Relaxed crystal structures

La2Ir9B6 (P6/mmm), relaxed in r2SCAN:
{"group": "P6/mmm", "cell": {"a": 5.693, "c": 8.581}, "sites": [["La", "2e", 0, 0, 0.2054], ["Ir", "3f", 0.5, 0, 0], ["Ir", "6i", 0.5, 0, 0.3372], ["B", "2d", "1/3", "2/3", 0.5], ["B", "4h", "1/3", "2/3", 0.167]]}

LaIr2Zn4 (P42/mnm), relaxed in r2SCAN:
{"group": "P4_2/mnm", "cell": {"a": 7.745, "c": 4.02}, "sites": [["La", "2a", 0, 0, 0], ["Ir", "4f", 0.2904, 0.2904, 0], ["Zn", "8i", 0.1506, 0.5911, 0]]}

LaIr2Zn4 (I4/mmm), relaxed in r2SCAN:
{"group": "I4/mmm", "cell": {"a": 6.476, "c": 5.437}, "sites": [["La", "2a", 0, 0, 0], ["Ir", "4d", 0, 0.5, 0.25], ["Zn", "8h", 0.3105, 0.3105, 0]]}

CaLa3Ir8 (R3m), relaxed in r2SCAN:
{"group": "R3m", "cell": {"a": 5.418, "c": 26.567}, "sites": [["Ca", "3a", 0, 0, 0], ["La", "3a", 0, 0, 0.1235], ["La", "3a", 0, 0, 0.5009], ["La", "3a", 0, 0, 0.6272], ["Ir", "3a", 0, 0, 0.3131], ["Ir", "3a", 0, 0, 0.8128], ["Ir", "9b", 0.1665, 0.8335, 0.3956], ["Ir", "9b", 0.1663, 0.8337, 0.8969]]}

BaLa8Ir5 (C2/m), relaxed in r2SCAN:
{"group": "C2/m", "cell": {"a": 21.995, "b": 4.29, "c": 10.364, "beta": 103.67}, "sites": [["Ba", "2a", 0, 0, 0], ["La", "4i", 0.0727, 0, 0.6521], ["La", "4i", 0.257, 0, 0.3378], ["La", "4i", 0.3206, 0, 0.014], ["La", "4i", 0.4026, 0, 0.6399], ["Ir", "2d", 0, 0.5, 0.5], ["Ir", "4i", 0.1666, 0, 0.5074], ["Ir", "4i", 0.2026, 0, 0.82]]}

BaLa8Ir5 (I4/m), relaxed in r2SCAN:
{"group": "I4/m", "cell": {"a": 13.264, "c": 5.078}, "sites": [["Ba", "2a", 0, 0, 0], ["Ir", "2b", 0, 0, 0.5], ["La", "8h", 0.3136, 0.3593, 0], ["La", "8h", 0.0528, 0.341, 0], ["Ir", "8h", 0.3219, 0.1467, 0]]}

LaIr2Zn2 (P4/mmm), relaxed in r2SCAN:
{"group": "P4/mmm", "cell": {"a": 4.096, "c": 5.636}, "sites": [["La", "1a", 0, 0, 0], ["Ir", "2h", 0.5, 0.5, 0.2244], ["Zn", "2e", 0, 0.5, 0.5]]}

LaIr2Zn2 (I4/mmm), relaxed in r2SCAN:
{"group": "I4/mmm", "cell": {"a": 4.184, "c": 10.829}, "sites": [["La", "2a", 0, 0, 0], ["Zn", "4d", 0, 0.5, 0.25], ["Ir", "4e", 0, 0, 0.3863]]}
